Relaxed point defects in Y4ZnSi3 (Pmm2)

Each is one defect in a periodic cell, named by the atoms that it adds and removes. Nearby atoms may have rearranged, and its site needn't be the most stable one. Unless it was free, the lattice is the bulk crystal's, which may come from another functional.

One interstitial Zn atom (Si24Y32Zn9, net moment 0.6 μB), relaxed in r2SCAN with the lattice free:
65
Lattice="-7.9193 -8.4975 0 7.9193 0 -10.7206 15.8386 -16.995 -21.4413" pbc="T T T"
Si 15.841 -23.383 -29.895
Si 19.801 -19.135 -29.894
Y 15.841 -19.193 -26.853
Y 19.747 -14.886 -26.917
Si 17.785 -17.033 -26.177
Si 13.848 -21.276 -26.12
Zn 11.808 -21.186 -24.646
Zn 15.841 -17.001 -24.609
Y 9.876 -23.383 -23.826
Y 9.898 -19.129 -23.81
Y 13.865 -19.14 -23.81
Y 13.887 -14.886 -23.826
Y 11.889 -17.006 -21.453
Y 11.889 -12.766 -21.453
Y 7.922 -17.128 -21.363
Y 15.841 -12.759 -21.447
Si 9.893 -14.886 -20.857
Si 9.921 -19.161 -20.737
Si 13.871 -14.886 -20.734
Si 13.842 -10.664 -20.737
Si 7.922 -14.886 -19.226
Si 11.897 -14.886 -19.167
Si 11.881 -10.637 -19.173
Si 7.922 -19.165 -19.134
Y 5.93 -21.272 -18.461
Y 5.928 -17.008 -18.494
Y 9.915 -17.008 -18.494
Y 9.915 -12.764 -18.494
Y 7.922 -14.886 -16.196
Y 11.881 -10.637 -16.179
Y 11.935 -6.388 -16.197
Y 7.922 -10.579 -16.132
Si 5.978 -17.033 -15.456
Si 5.978 -12.739 -15.456
Si 9.866 -12.739 -15.456
Si 9.915 -8.496 -15.4
Zn 4.036 -17.084 -13.925
Zn 7.922 -12.77 -13.888
Zn 4.036 -12.688 -13.925
Zn 7.922 -8.459 -13.801
Y 2.374 -14.886 -13.212
Y 1.979 -10.643 -13.089
Y 5.945 -10.632 -13.089
Zn 7.922 -6.388 -12.184
Y 3.954 -8.508 -10.733
Y 7.922 -0.018 -10.726
Y 0.002 -12.644 -10.642
Si 5.951 -6.388 -10.137
Si 2.002 -10.61 -10.017
Si 1.972 -6.388 -10.013
Si 5.922 -2.113 -10.017
Si 0.002 -10.606 -8.413
Si 3.946 -6.388 -8.446
Y -1.991 -12.764 -7.773
Y -1.989 -8.5 -7.74
Y 1.994 -8.5 -7.74
Y 1.994 -4.277 -7.74
Y 3.962 -2.14 -5.458
Y 0.002 -6.388 -5.393
Si -1.99 -8.496 -4.679
Si 1.995 -4.281 -4.679
Zn -4.031 -8.586 -3.204
Zn 0.002 -4.318 -3.08
Y -2.37 -6.388 -2.492
Y -3.965 -4.269 -0.012
